Relaxed structures: Fd-3m LaPt2(100) on Cmc21 MoP2(021)

4 cells of LaPt2(100) on 5 of MoP2(021), with [01-1] along [51-2]; the film is strained by +1.1% and −3.9% in the plane and +2.1% along its normal. The learned potential PET-MAD placed the film on the substrate, for up to three pairs of terminations. DFT then relaxed up to 6 Å on each side of the interface, with the rest of the substrate held and the rest of the film rigid, and the same atoms of each slab alone.

The strained slab of Fd-3m LaPt2(100) alone (24 La and 48 Pt atoms), relaxed in r2SCAN+rVV10:
72
Lattice="-7.8892 -7.4944 0 7.8892 -7.4944 0 0 0 24" pbc="T T F"
Pt 0.481 -12.107 6.618
Pt 2.39 -10.067 6.633
Pt -3.467 -8.356 6.617
Pt 4.424 -8.357 6.618
Pt -1.555 -6.318 6.634
Pt 6.333 -6.317 6.633
Pt 0.48 -4.611 6.619
Pt 2.392 -2.574 6.632
La -2.494 -11.073 6.934
La -6.462 -7.346 6.931
La 1.427 -7.344 6.925
La -2.496 -3.58 6.925
Pt 2.447 -11.999 8.489
Pt 0.399 -10.187 8.48
Pt -1.498 -8.25 8.488
Pt 6.393 -8.248 8.489
Pt -3.545 -6.439 8.481
Pt 4.344 -6.438 8.48
Pt 2.447 -4.503 8.489
Pt 0.402 -2.691 8.48
La -0.543 -12.969 9.325
La -4.488 -9.222 9.323
La 3.402 -9.222 9.321
La -0.543 -5.474 9.324
Pt -1.539 -10.129 10.417
Pt 0.462 -8.303 10.407
Pt -5.482 -6.382 10.417
Pt 2.407 -6.383 10.417
Pt -3.482 -4.555 10.406
Pt 4.407 -4.556 10.407
Pt -1.538 -2.635 10.416
Pt 0.463 -0.808 10.407
La 1.418 -11.104 11.371
La -2.528 -7.357 11.371
La 5.361 -7.358 11.371
La 1.418 -3.61 11.371
Pt 0.47 -13.887 12.377
Pt -1.521 -12.035 12.366
Pt -3.475 -10.14 12.377
Pt 4.414 -10.14 12.377
Pt -5.466 -8.288 12.366
Pt 2.424 -8.288 12.366
Pt 0.47 -6.393 12.377
Pt -1.521 -4.541 12.366
La -0.517 -9.207 13.327
La -4.462 -5.46 13.327
La 3.428 -5.46 13.327
La -0.517 -1.713 13.327
Pt 2.413 -10.235 14.306
Pt -1.532 -6.488 14.306
Pt 6.357 -6.488 14.306
Pt 2.413 -2.74 14.306
Pt 0.351 -12.048 14.447
Pt -3.593 -8.301 14.447
Pt 4.296 -8.301 14.447
Pt 0.351 -4.554 14.447
La -2.452 -11.08 15.339
La -6.397 -7.333 15.339
La 1.492 -7.333 15.339
La -2.452 -3.585 15.339
Pt 2.391 -12.158 16.297
Pt 0.505 -10.034 16.335
Pt -1.554 -8.411 16.297
Pt 6.335 -8.411 16.297
Pt -3.44 -6.287 16.335
Pt 4.45 -6.287 16.335
Pt 2.391 -4.664 16.297
Pt 0.505 -2.54 16.335
La -0.932 -13.462 17.404
La -4.877 -9.714 17.404
La 3.012 -9.714 17.404
La -0.932 -5.967 17.404

The interface (24 La, 40 Mo, 80 P and 48 Pt atoms), relaxed in r2SCAN+rVV10:
192
Lattice="-7.8892 -7.4944 0 7.8892 -7.4944 0 0 0 40.32" pbc="T T F"
P -4.73 -9.05 6.839
P -1.574 -9.05 6.839
P 1.581 -9.05 6.839
P 4.737 -9.05 6.839
P 0.003 -1.556 6.839
P -1.572 -11.208 6.955
P 1.584 -11.208 6.955
P -3.15 -3.713 6.955
P 0.006 -3.713 6.955
P 3.162 -3.713 6.955
P -6.309 -6.758 8.143
P -3.153 -6.758 8.143
P 0.003 -6.758 8.143
P 3.158 -6.758 8.143
P 6.314 -6.758 8.143
Mo 0.005 -12.405 8.411
Mo -4.729 -4.911 8.411
Mo -1.573 -4.911 8.411
Mo 1.583 -4.911 8.411
Mo 4.738 -4.911 8.411
Mo -3.154 -9.182 8.819
Mo 0.002 -9.182 8.819
Mo 3.158 -9.182 8.819
Mo -1.576 -1.688 8.819
Mo 1.58 -1.688 8.819
P -1.574 -10.93 9.629
P 1.582 -10.93 9.629
P -3.152 -3.436 9.629
P 0.004 -3.436 9.629
P 3.16 -3.436 9.629
P -4.734 -8.133 10.402
P -1.578 -8.133 10.402
P 1.577 -8.133 10.402
P 4.733 -8.133 10.402
P 0 -0.638 10.402
P -0.001 -13.486 10.649
P -4.735 -5.992 10.649
P -1.579 -5.992 10.649
P 1.576 -5.992 10.649
P 4.732 -5.992 10.649
P -1.578 -10.988 11.765
P 1.578 -10.988 11.765
P -3.156 -3.494 11.765
P 0 -3.494 11.765
P 3.156 -3.494 11.765
Mo -3.156 -9.086 12.097
Mo 0 -9.086 12.097
Mo 3.156 -9.086 12.097
Mo -1.578 -1.591 12.097
Mo 1.578 -1.591 12.097
Mo -1.578 -13.36 12.567
Mo 1.578 -13.36 12.567
Mo -3.156 -5.866 12.567
Mo 0 -5.866 12.567
Mo 3.156 -5.866 12.567
P -4.734 -7.617 13.336
P -1.578 -7.617 13.336
P 1.578 -7.617 13.336
P 4.734 -7.617 13.336
P 0 -0.123 13.336
P 0 -12.295 14.167
P -4.734 -4.801 14.167
P -1.578 -4.801 14.167
P 1.578 -4.801 14.167
P 4.734 -4.801 14.167
P -3.156 -10.152 14.362
P 0 -10.152 14.362
P 3.156 -10.152 14.362
P -1.578 -2.657 14.362
P 1.578 -2.657 14.362
P -4.738 -7.654 15.487
P -1.585 -7.667 15.482
P 1.583 -7.663 15.487
P 4.742 -7.662 15.489
P -0.003 -0.157 15.495
Mo -1.578 -13.239 15.839
Mo 1.579 -13.243 15.831
Mo -3.151 -5.754 15.82
Mo -0.01 -5.759 15.805
Mo 3.162 -5.761 15.816
Mo -4.741 -10.052 16.274
Mo -1.584 -10.055 16.279
Mo 1.585 -10.054 16.295
Mo 4.736 -10.063 16.279
Mo -0.006 -2.555 16.263
P 1.56 -4.298 17.045
P -3.158 -11.778 17.122
P -0.012 -11.777 17.149
P 3.162 -11.791 17.118
P -1.567 -4.298 17.105
P -6.326 -8.961 17.841
P 6.306 -8.955 17.828
P -3.202 -8.944 17.825
P 0.015 -8.93 17.819
P 3.177 -8.975 17.859
P -6.283 -6.83 18.103
P -3.131 -6.811 18.078
P -0.038 -6.807 18.061
P 3.188 -6.843 18.076
P 6.299 -6.811 18.129
P 1.657 -4.361 19.188
P 3.162 -11.861 19.312
P -3.13 -11.847 19.33
P -1.646 -4.375 19.293
P -0.01 -11.824 19.417
Mo -4.741 -9.902 19.435
Mo -1.571 -9.916 19.374
Mo 1.537 -9.912 19.44
Mo -0.022 -2.413 19.422
Mo 4.763 -9.902 19.467
Mo 1.588 -6.876 19.869
Mo -4.692 -6.841 19.94
Mo -1.596 -6.84 19.946
Mo 0.055 -14.243 19.969
Mo 4.683 -6.746 19.997
P 6.291 -8.374 20.633
P -0.04 -8.536 20.739
P -6.331 -8.526 20.762
P -3.122 -8.555 20.855
P 3.152 -8.497 20.872
La 0.197 -4.743 21.647
Pt -0.215 -10.742 21.761
Pt 2.766 -6.399 22.207
Pt -1.579 -2.551 22.191
La -3.612 -11.34 22.32
La 3.373 -11.151 22.307
Pt -5.542 -6.426 22.294
La 7.537 -7.199 23.012
La -1.46 -8.361 23.443
Pt -1.272 -11.904 24.005
Pt -3.447 -6.279 23.976
Pt 0.88 -10.279 24.099
Pt -5.263 -8.318 24.106
Pt 2.709 -8.293 24.051
Pt 4.702 -6.42 24.082
Pt -1.471 -4.491 24.069
Pt 0.607 -2.705 24.054
La 1.616 -5.482 24.827
La 5.464 -9.257 24.939
La 1.708 -12.899 25.137
Pt -1.236 -6.446 25.918
Pt 2.62 -2.788 25.918
Pt 2.723 -10.134 26.041
Pt 0.727 -8.291 26.001
Pt 6.667 -6.366 25.999
Pt 4.623 -4.555 26.018
Pt 0.676 -0.836 26.049
Pt -3.262 -4.633 26.129
La -4.009 -7.63 26.658
La -0.539 -10.906 26.769
La 3.644 -7.309 26.941
La -0.299 -3.61 26.905
Pt 0.671 -13.907 27.961
Pt 2.644 -12.033 27.957
Pt -3.274 -10.16 27.961
Pt 4.615 -10.159 27.961
Pt -1.3 -8.286 27.957
Pt 6.589 -8.286 27.957
Pt 0.671 -6.412 27.961
Pt 2.644 -4.538 27.957
La 1.643 -9.21 28.959
La -2.302 -5.462 28.959
La 5.587 -5.462 28.959
La 1.643 -1.715 28.959
Pt -1.281 -10.185 29.94
Pt -5.225 -6.438 29.94
Pt 2.664 -6.438 29.94
Pt -1.281 -2.691 29.94
Pt 0.706 -12.056 29.959
Pt -3.238 -8.309 29.959
Pt 4.651 -8.309 29.959
Pt 0.706 -4.562 29.959
La 3.601 -11.045 30.947
La -0.343 -7.298 30.947
La 7.546 -7.298 30.947
La 3.601 -3.55 30.947
Pt -1.255 -12.089 31.915
Pt 0.73 -10.18 31.894
Pt -5.2 -8.342 31.915
Pt 2.689 -8.342 31.915
Pt -3.215 -6.433 31.894
Pt 4.675 -6.433 31.894
Pt -1.255 -4.595 31.915
Pt 0.73 -2.686 31.894
La 1.521 -12.767 33.195
La -2.423 -9.02 33.195
La 5.466 -9.02 33.195
La 1.521 -5.273 33.195
Pt 0.451 -8.019 33.48
Pt -3.494 -4.271 33.48
Pt 4.396 -4.271 33.48
Pt 0.451 -0.524 33.48

The strained slab of Fd-3m LaPt2(100) alone (24 La and 48 Pt atoms), relaxed in r2SCAN+rVV10:
72
Lattice="-7.8892 -7.4944 0 7.8892 -7.4944 0 0 0 25.6" pbc="T T F"
La 0.391 -4.162 6.844
Pt -1.208 -10.241 7.463
Pt -1.665 -2.296 7.598
Pt -5.486 -6.105 7.713
Pt 2.471 -5.963 7.691
La -0.353 -14.636 8.001
La 3.5 -10.967 8.003
La -3.801 -10.733 8.496
La -0.744 -7.775 8.524
Pt 2.659 -8.252 9.245
Pt -1.315 -4.601 9.189
Pt 0.661 -2.633 9.233
Pt -1.141 -12.136 9.291
Pt 0.837 -10.343 9.267
Pt -5.29 -8.244 9.294
Pt -3.307 -6.462 9.297
Pt 4.674 -6.482 9.267
La 1.556 -5.408 10.168
La 5.586 -9.18 10.27
La 1.697 -12.968 10.438
Pt 2.709 -10.125 11.227
Pt 0.7 -8.297 11.248
Pt -1.252 -6.401 11.222
Pt 6.605 -6.437 11.246
Pt -3.234 -4.53 11.249
Pt 2.614 -2.73 11.192
Pt 4.593 -4.591 11.264
Pt 0.658 -0.843 11.297
La -3.979 -7.607 11.942
La -0.577 -10.881 11.978
La 3.603 -7.332 12.205
La -0.345 -3.598 12.232
Pt 0.655 -13.904 13.215
Pt 2.629 -12.03 13.211
Pt -3.289 -10.157 13.215
Pt 4.6 -10.157 13.215
Pt -1.316 -8.283 13.211
Pt 6.573 -8.283 13.211
Pt 0.655 -6.409 13.215
Pt 2.629 -4.535 13.211
La 1.627 -9.207 14.213
La -2.317 -5.459 14.213
La 5.572 -5.459 14.213
La 1.627 -1.712 14.213
Pt 0.691 -12.053 15.213
Pt -1.296 -10.182 15.194
Pt -3.254 -8.306 15.213
Pt 4.635 -8.306 15.213
Pt -5.241 -6.435 15.194
Pt 2.649 -6.435 15.194
Pt 0.691 -4.559 15.213
Pt -1.296 -2.688 15.194
La 3.586 -11.042 16.201
La -0.359 -7.295 16.201
La 7.53 -7.295 16.201
La 3.586 -3.548 16.201
Pt 0.715 -10.177 17.148
Pt -3.23 -6.43 17.148
Pt 4.659 -6.43 17.148
Pt 0.715 -2.683 17.148
Pt -1.271 -12.086 17.169
Pt -5.215 -8.339 17.169
Pt 2.674 -8.339 17.169
Pt -1.271 -4.592 17.169
La 1.506 -12.764 18.449
La -2.439 -9.017 18.449
La 5.45 -9.017 18.449
La 1.506 -5.27 18.449
Pt 0.435 -8.016 18.735
Pt -3.509 -4.269 18.735
Pt 4.38 -4.269 18.735
Pt 0.435 -0.521 18.735

The interface (24 La, 40 Mo, 80 P and 48 Pt atoms), relaxed in r2SCAN+rVV10:
192
Lattice="-7.8892 -7.4944 0 7.8892 -7.4944 0 0 0 40.32" pbc="T T F"
P -4.73 -9.05 7.184
P -1.574 -9.05 7.184
P 1.581 -9.05 7.184
P 4.737 -9.05 7.184
P 0.003 -1.556 7.184
P -1.572 -11.208 7.3
P 1.584 -11.208 7.3
P -3.15 -3.713 7.3
P 0.006 -3.713 7.3
P 3.162 -3.713 7.3
P -6.309 -6.758 8.488
P -3.153 -6.758 8.488
P 0.003 -6.758 8.488
P 3.158 -6.758 8.488
P 6.314 -6.758 8.488
Mo 0.005 -12.405 8.757
Mo -4.729 -4.911 8.757
Mo -1.573 -4.911 8.757
Mo 1.583 -4.911 8.757
Mo 4.738 -4.911 8.757
Mo -3.154 -9.182 9.164
Mo 0.002 -9.182 9.164
Mo 3.158 -9.182 9.164
Mo -1.576 -1.688 9.164
Mo 1.58 -1.688 9.164
P -1.574 -10.93 9.974
P 1.582 -10.93 9.974
P -3.152 -3.436 9.974
P 0.004 -3.436 9.974
P 3.16 -3.436 9.974
P -4.734 -8.133 10.747
P -1.578 -8.133 10.747
P 1.577 -8.133 10.747
P 4.733 -8.133 10.747
P 0 -0.638 10.747
P -0.001 -13.486 10.994
P -4.735 -5.992 10.994
P -1.579 -5.992 10.994
P 1.576 -5.992 10.994
P 4.732 -5.992 10.994
P -1.578 -10.988 12.11
P 1.578 -10.988 12.11
P -3.156 -3.494 12.11
P 0 -3.494 12.11
P 3.156 -3.494 12.11
Mo -3.156 -9.086 12.442
Mo 0 -9.086 12.442
Mo 3.156 -9.086 12.442
Mo -1.578 -1.591 12.442
Mo 1.578 -1.591 12.442
Mo -1.578 -13.36 12.912
Mo 1.578 -13.36 12.912
Mo -3.156 -5.866 12.912
Mo 0 -5.866 12.912
Mo 3.156 -5.866 12.912
P -4.734 -7.617 13.682
P -1.578 -7.617 13.682
P 1.578 -7.617 13.682
P 4.734 -7.617 13.682
P 0 -0.123 13.682
P 0 -12.295 14.512
P -4.734 -4.801 14.512
P -1.578 -4.801 14.512
P 1.578 -4.801 14.512
P 4.734 -4.801 14.512
P -3.156 -10.152 14.708
P 0 -10.152 14.708
P 3.156 -10.152 14.708
P -1.578 -2.657 14.708
P 1.578 -2.657 14.708
P -4.737 -7.666 15.837
P -1.565 -7.664 15.841
P 1.571 -7.665 15.839
P 4.728 -7.661 15.839
P -0.004 -0.181 15.83
Mo -1.573 -13.254 16.162
Mo 1.564 -13.259 16.162
Mo -3.154 -5.759 16.158
Mo 0.005 -5.752 16.177
Mo 3.15 -5.759 16.166
Mo -4.736 -10.053 16.617
Mo 1.571 -10.055 16.633
Mo -1.571 -10.049 16.628
Mo 4.729 -10.045 16.612
Mo 0 -2.574 16.632
P -3.162 -11.795 17.418
P -0.013 -11.788 17.439
P 3.168 -11.793 17.381
P -1.598 -4.3 17.432
P 1.601 -4.307 17.476
P -6.296 -8.975 18.186
P -3.16 -8.957 18.181
P 3.133 -8.983 18.214
P 6.289 -8.961 18.179
P 0.024 -8.962 18.256
P 3.126 -6.852 18.438
P -6.391 -6.837 18.422
P -3.151 -6.82 18.433
P 6.354 -6.82 18.421
P 0.019 -6.814 18.474
P 3.032 -11.812 19.524
P -3.09 -11.824 19.584
P 0.005 -11.836 19.626
P -1.524 -4.32 19.613
P 1.553 -4.342 19.683
Mo -4.697 -9.916 19.805
Mo -1.615 -9.86 19.822
Mo 4.723 -9.896 19.818
Mo -0.01 -2.404 19.753
Mo 1.584 -9.899 19.882
Mo 4.786 -6.777 20.205
Mo -4.834 -6.742 20.238
Mo -1.542 -6.708 20.31
Mo 1.558 -6.783 20.37
Mo -0.009 -14.271 20.453
P -3.155 -8.332 20.989
P -6.295 -8.463 21.09
P 3.217 -8.457 21.134
P 6.228 -8.457 21.14
P -0.068 -8.38 21.293
La -3.4 -4.873 21.898
La 3.429 -5.277 22.116
La -0.354 -11.275 22.442
Pt -3.031 -10.102 22.514
Pt 1.272 -13.483 22.832
La 0.032 -2.691 22.804
Pt 4.715 -9.288 22.926
Pt 6.433 -6.91 23.05
Pt -1.525 -7.535 23.195
Pt 0.5 -5.597 23.246
La -4.77 -7.951 23.491
Pt 2.648 -11.039 23.581
La 1.642 -8.327 23.753
Pt 2.646 -3.335 23.982
La -2.223 -4.705 24.713
La -2.472 -12.246 24.788
Pt -1.239 -9.465 25.21
Pt 4.505 -7.535 25.224
Pt 2.476 -5.718 25.345
Pt -1.443 -1.888 25.347
Pt 0.631 -11.412 25.421
Pt -5.127 -5.579 25.405
Pt -3.008 -7.508 25.633
Pt 0.529 -3.853 25.553
La 0.002 -14.351 25.793
La 3.501 -10.153 26.277
La -0.182 -6.758 26.314
La -4.397 -10.109 26.487
Pt 2.589 -7.539 27.336
Pt -1.373 -11.275 27.365
Pt 0.612 -9.44 27.351
Pt -5.313 -7.452 27.371
Pt 4.507 -5.659 27.408
Pt -1.408 -3.728 27.436
Pt 0.577 -1.874 27.399
Pt -3.35 -5.587 27.473
La 1.607 -12.175 28.376
La -2.338 -8.427 28.376
La 5.551 -8.427 28.376
La 1.607 -4.68 28.376
Pt -1.345 -13.107 29.337
Pt -3.323 -11.255 29.35
Pt -5.289 -9.36 29.337
Pt 2.6 -9.36 29.337
Pt -7.268 -7.508 29.35
Pt 0.621 -7.508 29.35
Pt -1.345 -5.613 29.337
Pt -3.323 -3.761 29.35
La -0.371 -10.303 30.454
La -4.316 -6.556 30.454
La 3.574 -6.556 30.454
La -0.371 -2.808 30.454
Pt 0.617 -13.122 31.269
Pt 2.599 -11.226 31.268
Pt -3.327 -9.374 31.269
Pt 4.562 -9.374 31.269
Pt -1.346 -7.478 31.268
Pt 6.543 -7.478 31.268
Pt 0.617 -5.627 31.269
Pt 2.599 -3.731 31.268
La -2.345 -12.174 32.88
La -6.29 -8.427 32.88
La 1.6 -8.427 32.88
La -2.345 -4.68 32.88
Pt 0.596 -11.178 33.14
Pt -1.338 -9.412 33.145
Pt -3.349 -7.431 33.14
Pt 4.541 -7.431 33.14
Pt -5.283 -5.665 33.145
Pt 2.606 -5.665 33.145
Pt 0.596 -3.684 33.14
Pt -1.338 -1.917 33.145

The strained slab of Fd-3m LaPt2(100) alone (24 La and 48 Pt atoms), relaxed in r2SCAN+rVV10:
72
Lattice="-7.8892 -7.4944 0 7.8892 -7.4944 0 0 0 25.6" pbc="T T F"
La 3.637 -10.39 6.779
La -0.437 -11.66 8.024
La 3.361 -6.121 8.237
La -4.351 -7.601 8.496
La 0.002 -1.831 8.62
Pt 2.415 -11.526 8.892
Pt -2.797 -10.013 8.88
Pt 4.621 -9.22 8.945
Pt 0.967 -13.917 9.133
Pt 6.174 -6.931 9.113
Pt 2.527 -3.42 9.143
Pt -1.404 -7.467 9.157
Pt 0.632 -5.743 9.164
La 1.377 -8.706 9.792
La -2.354 -4.651 9.832
La -2.512 -12.168 10.632
Pt -5.121 -5.653 11.043
Pt 0.433 -3.673 10.983
Pt 0.572 -11.398 11.052
Pt -1.278 -9.402 11.1
Pt 4.262 -7.541 11.051
Pt -1.537 -1.827 11.146
Pt -3.246 -7.542 11.214
Pt 2.474 -5.516 11.169
La -0.117 -14.306 11.826
La -4.737 -9.97 11.778
La 3.487 -10.335 12.008
La -0.358 -6.58 12.003
Pt -1.413 -3.8 13.027
Pt 0.614 -9.431 13.062
Pt 2.477 -7.506 13.06
Pt -5.329 -7.439 13.145
Pt -3.348 -5.603 13.086
Pt 0.53 -1.923 13.13
Pt -1.384 -11.258 13.158
Pt 4.492 -5.692 13.179
La 1.559 -12.194 14.072
La -2.386 -8.447 14.072
La 5.503 -8.447 14.072
La 1.559 -4.699 14.072
Pt -1.392 -13.126 15.033
Pt -3.371 -11.275 15.046
Pt -5.337 -9.379 15.033
Pt 2.552 -9.379 15.033
Pt -7.316 -7.527 15.046
Pt 0.573 -7.527 15.046
Pt -1.392 -5.632 15.033
Pt -3.371 -3.78 15.046
La -0.419 -10.322 16.151
La -4.364 -6.575 16.151
La 3.526 -6.575 16.151
La -0.419 -2.828 16.151
Pt 0.569 -13.141 16.965
Pt 2.551 -11.245 16.965
Pt -3.375 -9.394 16.965
Pt 4.514 -9.394 16.965
Pt -1.394 -7.498 16.965
Pt 6.495 -7.498 16.965
Pt 0.569 -5.646 16.965
Pt 2.551 -3.75 16.965
La -2.393 -12.194 18.576
La -6.338 -8.446 18.576
La 1.552 -8.446 18.576
La -2.393 -4.699 18.576
Pt 0.548 -11.197 18.836
Pt -1.386 -9.431 18.841
Pt -3.396 -7.45 18.836
Pt 4.493 -7.45 18.836
Pt -5.331 -5.684 18.841
Pt 2.558 -5.684 18.841
Pt 0.548 -3.703 18.836
Pt -1.386 -1.937 18.841
